Relaxed structures: Fm-3m ZrN(100) on F-43m GaN(100)

2 cells of ZrN(100) on 2 of GaN(100), with [010] along [001]; the film is strained by −1.8% and −1.8% in the plane and +0.8% along its normal. The learned potential PET-MAD placed the film on the substrate, for up to three pairs of terminations. DFT then relaxed up to 6 Å on each side of the interface, with the rest of the substrate held and the rest of the film rigid, and the same atoms of each slab alone.

The interface (18 Ga, 30 N and 12 Zr atoms), relaxed in r2SCAN+rVV10:
60
Lattice="3.1795 3.1795 0 -3.1795 3.1795 0 0 0 48" pbc="T T F"
N -0.064 1.591 7.139
Ga 0.005 0.264 8.35
Ga 0.005 2.916 8.355
N -1.59 3.185 9.457
N 1.591 3.177 9.458
Ga -1.572 4.77 10.595
Ga 1.573 4.77 10.59
N 0 1.59 11.698
N 0.001 4.77 11.712
Ga 0 0 12.832
Ga 0 3.179 12.832
N -1.59 3.18 13.956
N 1.59 3.18 13.956
Ga -1.59 1.59 15.08
Ga 1.59 1.59 15.08
N 0 1.59 16.204
N 0 4.769 16.204
Ga 0 0 17.328
Ga 0 3.179 17.328
N -1.59 3.18 18.452
N 1.59 3.18 18.452
Ga -1.59 1.59 19.577
Ga 1.59 1.59 19.577
N 0 1.59 20.701
N 0 4.769 20.701
Ga 0.003 3.18 21.82
Ga 3.176 3.18 21.82
N -1.59 3.18 22.929
N 1.59 3.179 22.946
Ga -1.59 1.603 24.058
Ga -1.59 4.756 24.058
N 0 1.59 25.169
N 0 4.769 25.169
Ga 0.076 3.179 26.308
Ga 3.106 3.179 26.307
N -1.589 3.179 27.348
Zr -1.589 1.633 28.951
Zr -1.589 4.722 28.952
N 0.075 3.177 29.377
N 3.105 3.177 29.376
N -1.589 1.602 31.469
Zr 0.01 3.177 31.523
Zr 3.17 3.177 31.524
N -1.589 4.752 31.469
N 0.001 3.177 33.872
Zr -1.589 4.767 33.872
Zr 1.591 4.767 33.872
N 0.001 6.357 33.872
Zr 0.001 3.177 36.18
N -1.589 4.767 36.18
N 1.591 4.767 36.18
Zr 0.001 6.357 36.18
N 0.002 3.176 38.501
Zr -1.59 4.765 38.468
Zr 1.589 4.765 38.468
N 0.002 6.355 38.501
Zr 0.002 3.177 40.669
Zr 0.002 6.357 40.669
N -1.586 1.588 40.889
N -1.586 4.768 40.889

The strained slab of Fm-3m ZrN(100) alone (12 N and 12 Zr atoms), relaxed in r2SCAN+rVV10:
24
Lattice="3.1795 3.1795 0 -3.1795 3.1795 0 0 0 25.6" pbc="T T F"
N -3.174 3.175 6.973
N 0.005 3.175 6.973
Zr -1.585 1.585 7.143
Zr -1.585 4.765 7.143
N -1.585 1.585 9.333
N -1.585 4.765 9.333
Zr -3.175 3.175 9.371
Zr 0.005 3.175 9.371
Zr -1.585 1.585 11.646
N -3.175 3.175 11.646
N 0.005 3.175 11.646
Zr -1.585 4.765 11.646
N -1.585 1.585 13.954
Zr -3.175 3.175 13.954
Zr 0.005 3.175 13.954
N -1.585 4.765 13.954
Zr -1.586 4.763 16.242
Zr 1.593 4.763 16.242
N -3.173 3.174 16.275
N 0.006 3.174 16.275
Zr -3.174 3.175 18.443
Zr 0.006 3.175 18.443
N -1.582 1.586 18.663
N -1.582 4.766 18.663

The interface (18 Ga, 30 N and 12 Zr atoms), relaxed in r2SCAN+rVV10:
60
Lattice="3.1795 3.1795 0 -3.1795 3.1795 0 0 0 46.08" pbc="T T F"
Ga -1.588 4.769 6.714
N -0.079 1.592 7.276
N 0.078 4.771 7.282
Ga -0.001 0.003 8.408
Ga 0.001 3.18 8.408
N -1.589 3.177 9.536
N 1.59 3.185 9.537
Ga -1.589 1.591 10.659
Ga 1.59 1.591 10.658
N 0 1.59 11.777
N 0 4.769 11.777
Ga 0 0 12.901
Ga 0 3.179 12.901
N -1.59 3.18 14.025
N 1.59 3.18 14.025
Ga -1.59 1.59 15.15
Ga 1.59 1.59 15.15
N 0 1.59 16.274
N 0 4.769 16.274
Ga 0 0 17.398
Ga 0 3.179 17.398
N -1.59 3.18 18.522
N 1.59 3.18 18.522
Ga -1.59 1.59 19.646
Ga 1.59 1.59 19.646
N 0.001 1.587 20.769
N 0.001 4.771 20.769
Ga 0.024 3.179 21.878
Ga 3.165 3.179 21.889
N -1.581 3.179 22.97
N 1.588 3.179 23.041
Ga -1.562 1.663 24.137
Ga -1.562 4.695 24.137
N -0.011 1.511 25.296
N -0.011 4.846 25.296
Ga 0.521 3.179 25.816
N 1.23 3.178 27.653
Zr -0.344 1.531 27.78
N -1.911 3.178 27.836
Zr -0.344 4.826 27.781
Zr 1.238 3.178 30.014
N -0.347 1.586 30.068
Zr -1.929 3.178 30.136
N -0.347 4.77 30.067
Zr -0.345 1.588 32.39
N -1.935 3.178 32.39
N 1.245 3.178 32.39
Zr -0.345 4.768 32.39
N -0.345 1.588 34.698
Zr -1.935 3.178 34.698
Zr 1.245 3.178 34.698
N -0.345 4.768 34.698
Zr -0.346 1.587 36.986
N -1.933 3.177 37.019
N 1.246 3.177 37.019
Zr -0.346 4.766 36.986
Zr -1.934 3.178 39.187
Zr 1.246 3.178 39.187
N -0.342 1.589 39.407
N -0.342 4.769 39.407
